Relaxed structures from a DFT study of an O vacancy holding one H in amorphous Ga-Zn oxide (Ga:Zn = 1:2)

They can include metastable forms and reference structures, such as a clean host or a free molecule. Learned potentials proposed many of the starting structures, and made any amorphous part.

A periodic cell (Ga24O84Zn48), relaxed in r2SCAN:
156
Lattice="12.6194 0 0 0 12.6194 0 0 0 12.6194" pbc="T T T"
O 11.555 12.267 0.049
O 2.994 0.327 0.124
O 3.165 3.332 0.234
Zn 1.884 1.904 0.261
O 1.422 8.524 0.28
Zn 11.791 10.396 0.284
O 8.643 12.2 0.308
Ga 10.096 0.693 0.419
O 6.752 9.539 0.354
Ga 2.302 11.212 0.4
Zn 3.296 7.735 0.58
O 11.785 3.902 0.749
Zn 7.475 7.646 0.909
Zn 4.729 0.65 1.032
O 9.318 8.594 1.001
Ga 5.064 9.988 1.031
Zn 8.466 10.43 1.023
O 2.219 6.108 1.082
Ga 6.01 3.79 1.266
O 11.515 6.989 1.418
Ga 3.143 4.623 1.507
Ga 0.8 7.227 1.45
O 4.923 5.213 1.689
O 0.899 1.582 1.908
O 10.469 1.621 2.006
O 5.359 2.186 2.021
Zn 11.004 5.147 1.978
O 4.33 8.643 2.015
Ga 12.064 2.627 2.056
O 11.721 9.845 2.068
O 5.17 11.578 2.069
O 1.945 11.089 2.179
O 7.489 3.84 2.368
Ga 10.611 8.446 2.384
O 7.449 7.001 2.693
O 8.001 10.399 2.899
Zn 0.833 9.719 2.962
Zn 1.403 0.162 3.053
O 7.975 0.692 3.211
O 1.055 7.737 3.176
Zn 6.781 11.866 3.163
O 3.151 4.075 3.311
Ga 7.901 5.345 3.334
Zn 6.99 2.264 3.394
O 12.268 3.878 3.411
O 9.741 5.353 3.407
Zn 4.087 2.381 3.548
Zn 4.728 5.483 3.626
Zn 3.87 11.512 3.61
Ga 9.687 1.125 3.672
Zn 7.894 8.577 3.659
O 3.244 0.709 3.752
Zn 4.296 8.603 3.95
O 9.888 8.778 4.034
Zn 9.473 10.802 4.125
O 10.632 12.263 4.145
Zn 1.389 4.209 4.276
Zn 10.677 4.108 4.561
O 6.481 5.201 4.626
O 6.272 8.806 4.743
O 3.308 10.086 4.723
O 9.551 2.51 4.829
O 5.695 2.105 4.909
O 4.316 6.883 4.888
O 0.35 9.502 4.854
O 1.111 12.143 4.923
Ga 0.734 7.451 5.028
O 5.823 11.75 4.979
O 1.519 5.789 5.313
Zn 2.274 0.992 5.536
Zn 6.176 6.975 5.565
Zn 11.162 9.084 5.608
Zn 11.883 12.288 5.595
O 1.82 2.87 5.699
Ga 1.756 10.357 5.68
O 11.664 7.272 5.77
Ga 6.625 10.279 5.781
O 8.445 10.594 5.826
Ga 5.407 0.617 6.006
Zn 6.195 3.693 5.995
Zn 3.023 6.591 6.314
O 11.266 4.086 6.413
O 1.823 8.177 6.586
Zn 0.087 2.83 6.682
O 11.141 10.684 6.735
O 3.715 0.515 6.76
O 11.96 1.099 6.843
Zn 9.579 3.046 6.757
O 7.887 3.993 6.802
Zn 11.38 5.918 7.047
Zn 2.777 3.915 7.092
O 7.281 7.042 7.119
O 4.704 3.405 7.255
Ga 9.394 10.671 7.412
O 1.623 10.885 7.415
O 6.312 9.872 7.53
O 6.158 0.53 7.754
Ga 7.987 5.463 7.865
O 3.338 5.648 7.947
O 9.769 5.758 8.209
Ga 0.989 8.005 8.222
Zn 12.507 10.946 8.25
Zn 2.992 11.861 8.205
O 1.232 3.253 8.337
Ga 7.356 8.498 8.252
Zn 10.879 0.724 8.35
Zn 7.922 0.852 8.439
Zn 4.34 1.774 8.356
O 0.221 6.293 8.392
O 9.1 9.138 8.439
O 9.318 12.19 8.358
O 9.541 2.197 8.545
Zn 5.915 11.347 8.741
Zn 5.079 4.678 8.761
O 12.309 9.122 8.883
Ga 0.685 4.755 9.308
O 6.887 5.19 9.296
O 2.959 0.772 9.443
Zn 1.252 1.635 9.407
O 12.405 12.574 9.408
O 4.162 11 9.544
Zn 10.592 8.601 9.631
Zn 2.917 6.492 9.769
O 6.496 8.205 9.842
O 2.144 8.284 9.753
Ga 10.297 5.383 9.924
O 4.663 2.91 9.973
O 11.714 4.223 10.055
O 7.152 11.2 10.19
O 7.564 1.607 10.323
Ga 9.185 2.536 10.327
O 4.526 5.628 10.467
Zn 3.676 9.428 10.518
O 1.879 5.06 10.608
O 10.162 7.009 10.669
O 9.18 4.26 10.869
Ga 5.67 6.948 10.96
Zn 3.895 12.452 10.959
Ga 5.949 2.244 11.051
Zn 3.438 4.049 11.092
Zn 0.752 9.012 11.062
Zn 6.759 9.626 11.067
Zn 7.457 4.951 11.167
Ga 0.018 12.573 11.235
O 0.645 1.735 11.33
O 10.306 1.764 11.541
O 11.449 9.216 11.458
Zn 7.431 12.515 11.493
Zn 11.8 3.123 11.637
O 1.083 11.059 11.629
O 4.412 8.074 11.665
O 5.555 0.612 11.829
O 6.999 6.517 12.127
O 6.488 3.563 12.165
Zn 10.566 7.711 12.341
O 3.869 10.52 12.322

A periodic cell (Ga24O84Zn48), relaxed in r2SCAN:
156
Lattice="12.6194 0 0 0 12.6194 0 0 0 12.6194" pbc="T T T"
O 6.745 10.259 0.041
O 3.04 0.404 0.061
Zn 2.014 2.065 0.095
O 3.313 3.498 0.194
O 11.579 12.362 0.158
Zn 11.172 10.512 0.439
Ga 2.297 11.315 0.399
O 8.691 12.324 0.385
Ga 10.118 0.83 0.462
O 11.766 4.012 0.864
O 11.175 6.953 0.947
Zn 4.74 0.654 1.042
Ga 5.142 10.058 0.961
O 2.011 6.054 1.054
O 9.605 9.07 1.135
Zn 8.374 10.54 1.129
Ga 0.467 7.076 1.172
Ga 5.979 3.78 1.286
Zn 6.088 7.069 1.345
Ga 3.126 4.73 1.534
O 0.999 1.809 1.715
O 4.968 5.315 1.722
Zn 10.71 5.279 1.803
O 5.327 2.2 2.04
O 5.098 8.596 2.038
O 12.014 9.89 2.013
O 10.509 1.688 2.08
Ga 12.101 2.714 2.109
O 5.122 11.612 2.088
O 2.072 11.258 2.192
O 7.463 3.801 2.384
Ga 10.949 8.432 2.416
O 7.525 6.871 2.65
Zn 1.498 0.482 2.9
O 12.511 7.316 2.933
O 7.899 10.396 2.984
O 7.996 0.663 3.237
Zn 6.71 11.884 3.232
O 3.238 4.088 3.312
Zn 0.587 10.553 3.307
Zn 6.984 2.21 3.379
O 9.768 5.226 3.445
Ga 7.936 5.263 3.395
Zn 8.024 8.502 3.448
Zn 3.703 11.465 3.532
Zn 4.129 2.366 3.643
Ga 9.709 1.115 3.711
O 12.4 3.58 3.669
O 3.26 0.72 3.82
Zn 4.74 5.388 3.758
Zn 4.668 8.643 3.928
O 10.027 8.831 3.998
Zn 9.458 10.776 4.087
O 10.632 12.225 4.156
Zn 1.479 4.141 4.337
O 0.913 12.207 4.543
Zn 10.759 4.028 4.588
O 6.512 5.112 4.679
Ga 0.442 7.302 4.679
O 3.452 9.963 4.691
O 6.534 8.691 4.805
O 0.598 9.251 4.784
O 5.737 2.046 4.942
O 1.616 5.965 4.923
O 4.451 6.922 4.855
O 9.654 2.426 4.953
O 5.859 11.689 5.041
Zn 2.17 0.817 5.556
Zn 6.288 6.897 5.63
Zn 11.228 9.095 5.606
Zn 11.893 12.383 5.589
O 1.961 2.832 5.768
Ga 6.742 10.233 5.766
O 8.521 10.659 5.834
O 11.692 7.287 5.894
Ga 2.044 9.792 5.863
Ga 5.397 0.549 6.039
Zn 6.366 3.584 6.03
Zn 2.989 6.645 6.106
O 11.396 4.09 6.436
O 3.687 0.479 6.742
Zn 0.214 2.876 6.744
O 11.268 10.674 6.734
O 8.053 4.015 6.772
O 2.085 8.221 6.848
O 12.316 1.039 6.935
Zn 9.701 3.001 6.854
Zn 2.972 3.776 7.133
Zn 11.504 5.883 7.137
O 7.358 6.943 7.227
O 1.653 10.999 7.188
O 4.911 3.278 7.338
Ga 9.503 10.787 7.361
O 6.327 9.785 7.5
O 3.473 5.565 7.59
O 6.099 0.428 7.818
Ga 8.191 5.407 7.929
Ga 7.446 8.481 8.215
Zn 0.008 11.008 8.218
Zn 2.987 11.844 8.197
O 9.461 12.382 8.181
O 9.947 5.732 8.308
Zn 11.048 0.867 8.4
Zn 4.444 1.664 8.411
O 0.379 6.322 8.407
Ga 1.117 8.023 8.404
O 9.132 9.262 8.378
O 1.334 3.357 8.475
O 10.021 2.467 8.694
Zn 5.792 11.212 8.688
Zn 7.823 0.415 8.805
Zn 5.501 4.412 8.796
O 12.488 9.214 9.09
Zn 3.3 6.479 9.218
O 2.975 0.768 9.421
Zn 1.265 1.643 9.409
O 7.243 4.92 9.404
Ga 0.849 4.878 9.454
O 12.464 12.564 9.462
Zn 10.562 8.794 9.609
O 4.119 10.969 9.6
O 2.436 8.135 9.719
O 6.646 8.24 9.87
O 4.758 2.868 10.026
O 7.248 11.421 10.003
Ga 10.39 5.524 10.084
O 4.802 5.665 10.166
O 7.685 1.696 10.307
Ga 9.27 2.668 10.336
O 11.939 4.583 10.393
O 2.198 5.363 10.606
O 9.972 7.208 10.583
Zn 3.636 9.403 10.655
Zn 7.032 9.742 10.89
Zn 3.91 12.492 10.936
Ga 5.702 7.04 10.965
Ga 6.099 2.259 11.085
Zn 3.706 4.196 11.058
O 9.343 4.357 11.079
Zn 0.324 9.36 11.122
Ga 0.001 0.001 11.308
O 0.651 1.802 11.315
Zn 7.605 5.088 11.349
O 11.014 9.638 11.359
O 10.366 1.864 11.585
O 1.136 11.144 11.603
Zn 11.814 3.212 11.738
O 4.281 7.886 11.732
Zn 7.328 12.352 11.704
O 5.595 0.64 11.837
Zn 2.512 6.998 11.842
O 6.505 3.641 12.19
O 6.901 6.612 12.268
Zn 10.104 7.988 12.26
O 1.027 8.123 12.398
O 3.797 10.457 12.381

A periodic cell (Ga24HO83Zn48, charge +1), relaxed in r2SCAN:
156
Lattice="12.6194 0 0 0 12.6194 0 0 0 12.6194" pbc="T T T"
O 6.759 10.25 0.022
O 3.036 0.407 0.065
O 3.266 3.465 0.208
O 11.665 12.469 0.224
Zn 1.963 2.029 0.272
Zn 11.364 10.615 0.35
Ga 2.309 11.325 0.35
O 8.773 12.229 0.374
Ga 10.123 0.83 0.499
O 11.851 3.967 0.877
Ga 5.142 10.069 0.935
O 2.108 6.067 0.973
Zn 4.729 0.671 1.053
Zn 8.438 10.431 1.067
O 9.372 8.698 1.192
Ga 6.034 3.755 1.324
Zn 6.071 7.065 1.331
Ga 0.915 7.417 1.349
Ga 3.17 4.735 1.518
O 5.007 5.284 1.713
O 0.993 1.675 1.935
O 11.814 7.04 1.976
O 5.086 8.61 2.009
O 11.824 9.902 2.003
O 10.486 1.695 2.122
O 5.327 2.195 2.07
Ga 12.108 2.654 2.132
O 2.033 11.19 2.139
O 5.127 11.618 2.074
Zn 11.182 5.225 2.177
O 7.496 3.774 2.44
H 1.694 8.312 2.449
Ga 10.746 8.493 2.442
O 7.407 6.853 2.731
Zn 0.92 9.813 2.838
O 7.936 10.42 2.922
Zn 1.405 0.213 3.054
Zn 6.732 11.89 3.181
O 7.994 0.672 3.299
O 3.218 4.119 3.309
Ga 7.968 5.264 3.41
Zn 7.908 8.53 3.414
Zn 6.963 2.214 3.458
O 12.302 3.835 3.545
O 9.783 5.298 3.53
Zn 4.06 2.373 3.612
Zn 3.822 11.516 3.594
Zn 4.792 5.372 3.732
O 3.216 0.715 3.825
Ga 9.706 1.134 3.76
Zn 4.584 8.679 3.888
O 9.904 8.858 4.027
Zn 9.429 10.852 4.089
O 10.664 12.258 4.188
Zn 1.428 4.236 4.295
O 0.4 9.278 4.644
O 3.298 9.979 4.588
Zn 10.697 4.056 4.676
O 6.519 5.098 4.708
O 1.566 6.117 4.696
O 4.466 6.941 4.773
O 6.456 8.762 4.781
O 1.112 12.005 4.87
O 5.678 2.073 4.967
O 9.638 2.438 5.006
O 5.801 11.706 5.001
Ga 0.574 7.484 5.27
Zn 2.195 0.934 5.59
Zn 6.302 6.93 5.56
Zn 11.075 9.138 5.572
Ga 1.773 10.231 5.623
Zn 11.92 12.322 5.619
O 1.896 2.907 5.714
Ga 6.714 10.275 5.763
O 8.496 10.709 5.841
Ga 5.383 0.564 6.043
Zn 3.015 6.696 5.974
O 11.537 7.332 5.96
Zn 6.317 3.611 6.058
O 11.364 4.104 6.497
O 1.77 8.214 6.587
O 3.676 0.486 6.77
Zn 0.184 2.884 6.78
O 11.25 10.667 6.765
O 12.303 1.044 6.917
Zn 9.649 2.988 6.905
O 7.995 3.988 6.867
Zn 2.953 3.797 7.107
Zn 11.404 5.898 7.19
O 7.336 6.962 7.185
O 4.869 3.312 7.388
O 1.65 10.813 7.361
Ga 9.478 10.803 7.383
O 3.329 5.625 7.469
O 6.319 9.813 7.495
O 6.105 0.445 7.806
Ga 8.136 5.439 7.946
Ga 7.421 8.488 8.188
Zn 2.959 11.84 8.213
O 9.462 12.392 8.205
Ga 1.103 8.07 8.327
Zn 12.586 11.028 8.281
Zn 11.05 0.884 8.396
Zn 4.439 1.662 8.428
O 1.349 3.358 8.447
O 9.872 5.818 8.367
O 0.342 6.354 8.373
O 9.118 9.253 8.382
O 10.019 2.472 8.726
Zn 5.785 11.241 8.679
Zn 7.819 0.425 8.822
Zn 5.552 4.341 8.872
Zn 3.314 6.453 9.143
O 12.453 9.205 9.113
O 2.976 0.764 9.439
Ga 0.829 4.896 9.392
Zn 1.312 1.702 9.467
O 7.226 5.017 9.463
O 2.498 8.16 9.523
O 12.458 12.606 9.484
Zn 10.556 8.745 9.573
O 4.13 10.985 9.604
O 6.651 8.214 9.849
O 7.236 11.429 10.005
O 4.771 2.83 10.071
Ga 10.399 5.465 10.091
O 4.757 5.62 10.146
O 7.69 1.689 10.329
O 11.932 4.491 10.306
Ga 9.278 2.646 10.374
O 2.185 5.345 10.536
Zn 3.639 9.388 10.591
O 10.276 7.164 10.684
Ga 5.688 6.998 10.919
Zn 6.961 9.741 10.851
Zn 3.944 12.498 10.941
Ga 6.114 2.231 11.133
Zn 3.648 4.146 11.058
O 9.341 4.345 11.099
Zn 0.266 9.344 11.073
Ga 0.018 0.069 11.317
O 0.699 1.835 11.369
Zn 7.618 5.078 11.413
O 10.912 9.67 11.398
O 10.378 1.855 11.618
O 4.25 7.865 11.643
O 1.052 11.13 11.638
Zn 2.495 6.94 11.733
Zn 7.351 12.305 11.739
Zn 11.834 3.225 11.752
O 5.621 0.61 11.878
O 6.541 3.614 12.226
Zn 9.986 8.058 12.221
O 6.881 6.627 12.25
O 1.027 8.11 12.277
O 3.801 10.454 12.343

A periodic cell (Ga24HO83Zn48, charge +1), relaxed in HSE06:
156
Lattice="12.6194 0 0 0 12.6194 0 0 0 12.6194" pbc="T T T"
O 6.752 10.246 0.023
O 3.039 0.406 0.062
O 3.253 3.471 0.212
O 11.646 12.473 0.201
Zn 1.959 2.024 0.274
Zn 11.393 10.619 0.346
Ga 2.317 11.329 0.349
O 8.77 12.231 0.371
Ga 10.114 0.831 0.497
O 11.831 3.966 0.879
Ga 5.14 10.068 0.933
Zn 4.742 0.666 1.044
O 2.112 6.065 0.982
Zn 8.42 10.434 1.074
O 9.389 8.718 1.187
Ga 6.033 3.757 1.325
Zn 6.08 7.066 1.333
Ga 0.905 7.403 1.34
Ga 3.173 4.735 1.523
O 5.007 5.28 1.716
O 0.97 1.673 1.924
O 11.8 7.046 1.955
O 5.086 8.614 2.006
O 11.845 9.895 1.996
O 10.485 1.686 2.121
O 5.326 2.198 2.063
Ga 12.095 2.659 2.128
O 2.033 11.192 2.134
O 5.128 11.616 2.071
Zn 11.171 5.231 2.177
O 7.487 3.78 2.441
H 1.696 8.286 2.45
Ga 10.752 8.507 2.435
O 7.417 6.857 2.732
Zn 0.934 9.8 2.836
O 7.936 10.419 2.929
Zn 1.395 0.217 3.045
Zn 6.728 11.88 3.2
O 7.99 0.671 3.293
O 3.223 4.121 3.308
Zn 6.963 2.211 3.447
Ga 7.965 5.265 3.407
Zn 7.92 8.53 3.429
O 12.302 3.836 3.535
O 9.773 5.287 3.53
Zn 4.07 2.372 3.607
Zn 3.79 11.522 3.557
Zn 4.794 5.381 3.732
O 3.205 0.725 3.814
Ga 9.697 1.133 3.756
Zn 4.589 8.678 3.891
O 9.92 8.865 4.021
Zn 9.42 10.853 4.102
O 10.649 12.263 4.193
Zn 1.427 4.244 4.297
O 0.42 9.279 4.65
O 3.296 9.99 4.579
Zn 10.697 4.039 4.666
O 6.523 5.1 4.707
O 1.571 6.123 4.706
O 4.47 6.944 4.78
O 6.461 8.762 4.787
O 1.108 12.018 4.866
O 5.685 2.069 4.967
O 9.629 2.433 5
O 5.822 11.704 5.019
Ga 0.591 7.493 5.281
Zn 2.208 0.943 5.582
Zn 6.307 6.93 5.562
Zn 11.087 9.129 5.571
Ga 1.778 10.254 5.613
Zn 11.915 12.324 5.618
O 1.886 2.914 5.72
Ga 6.719 10.267 5.772
O 8.5 10.683 5.853
Ga 5.392 0.563 6.043
Zn 3.019 6.705 5.982
O 11.556 7.33 5.96
Zn 6.315 3.611 6.061
O 11.358 4.102 6.49
O 1.772 8.212 6.599
O 3.688 0.486 6.76
Zn 0.177 2.878 6.79
O 11.246 10.66 6.766
O 12.279 1.045 6.921
Zn 9.645 3.001 6.905
O 7.983 3.988 6.887
Zn 2.942 3.806 7.116
Zn 11.402 5.895 7.187
O 7.342 6.966 7.19
O 1.658 10.829 7.347
O 4.862 3.318 7.39
Ga 9.48 10.789 7.389
O 3.33 5.63 7.473
O 6.323 9.806 7.498
O 6.108 0.445 7.804
Ga 8.134 5.443 7.952
Ga 7.421 8.485 8.196
Zn 2.975 11.844 8.203
O 9.453 12.373 8.206
Ga 1.102 8.056 8.33
Zn 12.596 11.018 8.272
Zn 11.037 0.865 8.401
Zn 4.455 1.665 8.424
O 9.871 5.806 8.367
O 0.343 6.346 8.375
O 9.115 9.249 8.394
O 1.341 3.36 8.457
O 10.002 2.452 8.725
Zn 5.795 11.238 8.679
Zn 7.822 0.428 8.826
Zn 5.544 4.345 8.882
Zn 3.312 6.449 9.149
O 12.459 9.197 9.107
O 2.985 0.772 9.429
Ga 0.825 4.895 9.399
Zn 1.315 1.698 9.471
O 7.213 5.045 9.46
O 2.492 8.158 9.522
O 12.459 12.596 9.486
Zn 10.563 8.739 9.579
O 4.135 10.991 9.6
O 6.645 8.221 9.851
O 7.238 11.427 10.006
O 4.78 2.831 10.076
Ga 10.397 5.466 10.09
O 4.752 5.623 10.158
O 7.69 1.693 10.332
O 11.929 4.498 10.311
Ga 9.278 2.646 10.373
O 2.183 5.345 10.534
Zn 3.638 9.39 10.58
O 10.27 7.159 10.685
Ga 5.686 7.001 10.916
Zn 6.973 9.743 10.854
Zn 3.944 12.508 10.934
Ga 6.12 2.235 11.135
Zn 3.649 4.146 11.064
O 9.334 4.345 11.082
Zn 0.279 9.338 11.065
Ga 0.017 0.069 11.313
O 0.696 1.83 11.367
Zn 7.611 5.073 11.41
O 10.934 9.661 11.401
O 10.364 1.868 11.628
O 4.249 7.868 11.629
Zn 2.497 6.94 11.741
O 1.041 11.132 11.66
Zn 7.352 12.309 11.734
Zn 11.825 3.228 11.752
O 5.625 0.616 11.871
O 6.541 3.609 12.233
O 6.871 6.625 12.245
Zn 10.021 8.062 12.226
O 1.021 8.098 12.276
O 3.797 10.45 12.348

A periodic cell (Ga24O84Zn48), relaxed in HSE06:
156
Lattice="12.6194 0 0 0 12.6194 0 0 0 12.6194" pbc="T T T"
O 6.74 10.245 0.042
O 3.045 0.403 0.06
Zn 2.01 2.058 0.109
O 11.565 12.363 0.135
O 3.296 3.508 0.196
Zn 11.173 10.518 0.437
Ga 2.304 11.317 0.395
O 8.696 12.318 0.38
Ga 10.114 0.828 0.46
O 11.75 4 0.863
Zn 4.752 0.644 1.038
O 11.192 6.959 0.974
Ga 5.139 10.055 0.961
O 2.014 6.055 1.06
O 9.629 9.089 1.127
Zn 8.363 10.53 1.128
Ga 0.484 7.09 1.184
Ga 5.978 3.78 1.288
Zn 6.093 7.07 1.345
Ga 3.128 4.734 1.536
O 0.981 1.801 1.717
O 4.968 5.31 1.722
Zn 10.711 5.279 1.801
O 5.325 2.202 2.035
O 5.09 8.595 2.033
O 12.02 9.908 2.015
O 10.51 1.675 2.081
Ga 12.092 2.711 2.107
O 5.125 11.606 2.089
O 2.074 11.26 2.183
O 7.454 3.806 2.387
Ga 10.964 8.452 2.414
O 7.524 6.873 2.658
Zn 1.498 0.475 2.896
O 12.537 7.356 2.933
O 7.902 10.394 2.984
O 7.99 0.665 3.232
Zn 6.713 11.875 3.244
O 3.241 4.09 3.308
Zn 0.605 10.541 3.31
Zn 6.98 2.209 3.374
O 9.759 5.218 3.437
Ga 7.933 5.264 3.39
Zn 8.034 8.502 3.462
Zn 3.691 11.466 3.519
Zn 4.133 2.364 3.636
O 12.398 3.599 3.649
Ga 9.699 1.115 3.709
O 3.256 0.724 3.814
Zn 4.744 5.393 3.756
Zn 4.665 8.641 3.927
O 10.038 8.836 3.992
Zn 9.452 10.776 4.096
O 10.611 12.233 4.169
Zn 1.476 4.148 4.337
O 0.912 12.211 4.54
Zn 10.757 4.017 4.58
O 6.516 5.112 4.678
Ga 0.447 7.308 4.679
O 3.449 9.967 4.687
O 6.534 8.694 4.806
O 0.608 9.252 4.796
O 5.738 2.044 4.944
O 9.643 2.428 4.944
O 1.619 5.975 4.915
O 4.454 6.922 4.855
O 5.877 11.689 5.056
Zn 2.177 0.827 5.548
Zn 6.292 6.899 5.625
Zn 11.234 9.087 5.606
Zn 11.893 12.381 5.584
O 1.946 2.839 5.77
Ga 6.745 10.226 5.773
O 8.523 10.631 5.843
O 11.696 7.28 5.884
Ga 2.051 9.793 5.869
Ga 5.402 0.548 6.038
Zn 6.359 3.585 6.034
Zn 2.987 6.654 6.104
O 11.39 4.089 6.431
O 3.695 0.479 6.734
O 11.264 10.664 6.739
Zn 0.204 2.868 6.756
O 8.038 4.012 6.794
O 12.291 1.038 6.935
Zn 9.695 3.012 6.853
O 2.085 8.227 6.854
Zn 2.96 3.78 7.141
Zn 11.5 5.883 7.134
O 7.36 6.948 7.227
O 1.664 10.995 7.194
O 4.902 3.285 7.344
Ga 9.504 10.773 7.365
O 6.33 9.78 7.502
O 3.458 5.571 7.586
O 6.1 0.429 7.814
Ga 8.187 5.413 7.93
Ga 7.444 8.478 8.22
Zn 0.014 11.001 8.213
Zn 2.999 11.854 8.191
O 9.45 12.363 8.179
O 9.941 5.731 8.307
Zn 11.033 0.847 8.401
Zn 4.463 1.665 8.41
O 0.38 6.321 8.406
Ga 1.118 8.019 8.404
O 9.128 9.257 8.388
O 1.327 3.358 8.483
O 9.999 2.446 8.692
Zn 5.801 11.208 8.688
Zn 7.823 0.419 8.807
Zn 5.498 4.41 8.81
O 12.492 9.208 9.085
Zn 3.299 6.473 9.219
O 2.985 0.778 9.415
Zn 1.272 1.644 9.419
O 7.231 4.953 9.402
Ga 0.844 4.88 9.454
O 12.464 12.562 9.464
Zn 10.568 8.784 9.612
O 4.125 10.976 9.596
O 2.433 8.134 9.714
O 6.642 8.245 9.871
O 4.768 2.868 10.035
O 7.25 11.42 10.005
Ga 10.387 5.519 10.077
O 4.795 5.666 10.174
O 7.683 1.698 10.312
Ga 9.269 2.663 10.336
O 11.934 4.579 10.384
O 2.193 5.362 10.6
O 9.996 7.198 10.591
Zn 3.635 9.407 10.645
Zn 7.046 9.743 10.891
Zn 3.912 12.498 10.932
Ga 5.698 7.044 10.96
Ga 6.103 2.259 11.092
Zn 3.702 4.196 11.061
O 9.335 4.355 11.059
Zn 0.332 9.363 11.118
Ga 0.003 0.001 11.304
O 0.652 1.796 11.319
Zn 7.597 5.082 11.348
O 11.027 9.63 11.357
O 10.354 1.873 11.595
O 1.135 11.15 11.612
Zn 11.809 3.212 11.734
O 4.277 7.888 11.715
Zn 7.335 12.357 11.699
O 5.601 0.643 11.837
Zn 2.507 7 11.84
O 6.507 3.634 12.199
O 6.889 6.61 12.26
Zn 10.152 7.984 12.265
O 1.026 8.122 12.4
O 3.797 10.454 12.384

A periodic cell (Ga24HO83Zn48, net moment 1 μB), relaxed in r2SCAN:
156
Lattice="12.6194 0 0 0 12.6194 0 0 0 12.6194" pbc="T T T"
O 3.027 0.411 0.076
Zn 2.016 2.089 0.106
O 6.773 10.227 0.058
O 3.345 3.492 0.169
O 11.686 12.421 0.202
Ga 10.132 0.779 0.445
Zn 11.335 10.568 0.449
Ga 2.307 11.309 0.386
O 8.79 12.169 0.362
O 11.674 4.013 0.784
O 2.045 6.042 0.914
Ga 5.145 10.056 0.955
Zn 4.716 0.661 1.07
Zn 8.475 10.365 1.104
O 9.515 8.75 1.225
Ga 6.002 3.768 1.305
Zn 6.056 7.061 1.319
Ga 0.973 7.516 1.348
Ga 3.146 4.755 1.485
O 11.679 7.127 1.475
O 4.985 5.298 1.716
O 1.012 1.923 1.762
Ga 12.041 2.74 2.037
O 5.069 8.592 2.018
O 10.499 1.655 2.068
O 5.313 2.202 2.06
Zn 11.119 5.336 2.067
O 11.837 9.985 2.148
O 5.098 11.599 2.089
O 2.01 11.276 2.17
O 7.468 3.79 2.428
H 1.537 8.268 2.575
Ga 10.825 8.503 2.557
O 7.408 6.869 2.704
Zn 1.485 0.509 2.859
O 7.906 10.387 2.955
O 7.956 0.663 3.221
Zn 6.697 11.856 3.216
O 3.2 4.116 3.277
Zn 0.548 10.616 3.337
Zn 6.946 2.21 3.421
Ga 7.943 5.28 3.394
O 12.268 3.899 3.454
O 9.77 5.335 3.482
Zn 7.934 8.501 3.464
Zn 3.672 11.462 3.523
Zn 4.079 2.392 3.632
Ga 9.669 1.113 3.691
Zn 4.748 5.387 3.734
O 3.244 0.72 3.79
Zn 4.595 8.636 3.9
O 9.92 8.853 4.136
Zn 1.405 4.192 4.241
Zn 9.373 10.802 4.168
O 10.566 12.232 4.194
O 0.852 12.275 4.515
Zn 10.682 4.063 4.606
Ga 0.152 7.324 4.578
O 6.493 5.109 4.694
O 1.445 6.068 4.695
O 3.369 9.959 4.659
O 4.388 6.916 4.815
O 6.454 8.715 4.82
O 0.466 9.283 4.773
O 9.637 2.433 4.931
O 5.689 2.055 4.96
O 5.823 11.688 5.039
Zn 2.138 0.83 5.518
O 1.877 2.86 5.648
Zn 6.221 6.9 5.623
Zn 11.845 12.404 5.601
Zn 11.161 9.143 5.7
Ga 1.962 9.775 5.835
Ga 6.68 10.235 5.805
Zn 2.812 6.664 5.938
O 8.456 10.68 5.921
Ga 5.356 0.547 6.04
Zn 6.326 3.606 6.033
O 11.643 7.352 6.031
O 11.352 4.094 6.433
O 3.636 0.509 6.73
Zn 0.18 2.879 6.728
Zn 9.66 2.966 6.845
O 8.021 3.997 6.803
O 2.023 8.225 6.82
O 11.216 10.727 6.788
O 12.26 1.058 6.939
Zn 2.956 3.737 7.038
O 1.61 11.018 7.149
Zn 11.432 5.873 7.166
O 7.322 6.927 7.213
O 4.88 3.278 7.363
O 3.285 5.566 7.405
Ga 9.46 10.779 7.445
O 6.296 9.752 7.537
O 6.051 0.392 7.825
Ga 8.164 5.405 7.941
Ga 7.442 8.453 8.215
Zn 12.612 11.009 8.22
Zn 2.951 11.835 8.178
O 9.428 12.358 8.288
Zn 11.014 0.856 8.417
Zn 4.426 1.644 8.427
O 1.354 3.301 8.392
O 9.889 5.824 8.366
O 0.326 6.294 8.404
Ga 1.074 7.986 8.376
O 9.133 9.226 8.453
O 9.991 2.462 8.677
Zn 5.745 11.176 8.718
Zn 5.578 4.3 8.841
Zn 7.76 0.371 8.853
Zn 3.302 6.417 9.062
O 12.468 9.209 9.091
O 2.97 0.741 9.432
Zn 1.266 1.628 9.379
Ga 0.849 4.817 9.369
O 7.267 4.91 9.446
O 12.461 12.574 9.459
O 2.441 8.061 9.646
O 4.056 10.932 9.587
Zn 10.553 8.731 9.703
O 6.697 8.167 9.882
O 7.186 11.379 10.043
O 4.787 2.81 10.056
Ga 10.432 5.46 10.088
O 4.777 5.629 10.06
O 11.933 4.42 10.248
O 7.675 1.672 10.316
Ga 9.259 2.631 10.33
O 2.201 5.291 10.503
Zn 3.609 9.35 10.634
O 10.343 7.121 10.77
Ga 5.682 6.97 10.918
Zn 7.016 9.675 10.902
Zn 3.902 12.452 10.948
Zn 3.698 4.159 11.015
Zn 0.369 9.404 11.041
Ga 6.111 2.198 11.139
O 9.366 4.315 11.079
Ga 0.036 0.043 11.297
O 0.685 1.824 11.3
Zn 7.644 5.046 11.403
O 10.369 1.788 11.549
O 11.056 9.609 11.471
O 1.151 11.174 11.581
Zn 11.8 3.183 11.702
Zn 2.469 6.923 11.673
O 4.271 7.84 11.67
Zn 7.306 12.235 11.798
O 5.603 0.581 11.882
O 6.547 3.586 12.222
O 6.842 6.544 12.255
O 1.154 8.227 12.29
O 3.812 10.46 12.358
Zn 10.505 7.876 12.455
